Relaxed crystal structures

Ni3VS4 (P-43m), relaxed in r2SCAN:
{"group": "P-43m", "cell": {"a": 5.239}, "sites": [["V", "1a", 0, 0, 0], ["Ni", "3d", 0.5, 0, 0], ["S", "4e", 0.2419, 0.2419, 0.2419]]}

KNi2VSe4 (Pma2), relaxed in r2SCAN:
{"group": "Pma2", "cell": {"a": 13.582, "b": 5.52, "c": 5.529}, "sites": [["K", "2c", 0.25, 0.2577, 0.737], ["V", "2a", 0, 0, -0.0022], ["Ni", "2a", 0, 0, 0.4882], ["Ni", "2b", 0, 0.5, 0.9925], ["Se", "4d", 0.0969, 0.2477, 0.2381], ["Se", "4d", 0.0955, 0.7575, 0.748]]}

NaNi2VS4 (P-42m), relaxed in r2SCAN:
{"group": "P-42m", "cell": {"a": 5.374, "c": 6.238}, "sites": [["V", "1a", 0, 0, 0], ["Na", "1b", 0.5, 0.5, 0.5], ["Ni", "2e", 0.5, 0, 0], ["S", "4n", 0.2413, 0.2413, 0.1878]]}

NiCo2VS4 (P-42m), relaxed in r2SCAN:
{"group": "P-42m", "cell": {"a": 5.307, "c": 5.227}, "sites": [["V", "1a", 0, 0, 0], ["Ni", "1c", 0, 0, 0.5], ["Co", "2e", 0.5, 0, 0], ["S", "4n", 0.2412, 0.2412, 0.2461]]}

K2Ni2VS4 (P42/mcm), relaxed in r2SCAN:
{"group": "P4_2/mcm", "cell": {"a": 5.358, "c": 12.598}, "sites": [["V", "2b", 0, 0, 0.25], ["Ni", "4e", 0, 0.5, 0.25], ["K", "4j", 0.2579, 0.2579, 0.5], ["S", "8o", 0.242, 0.242, 0.1537]]}
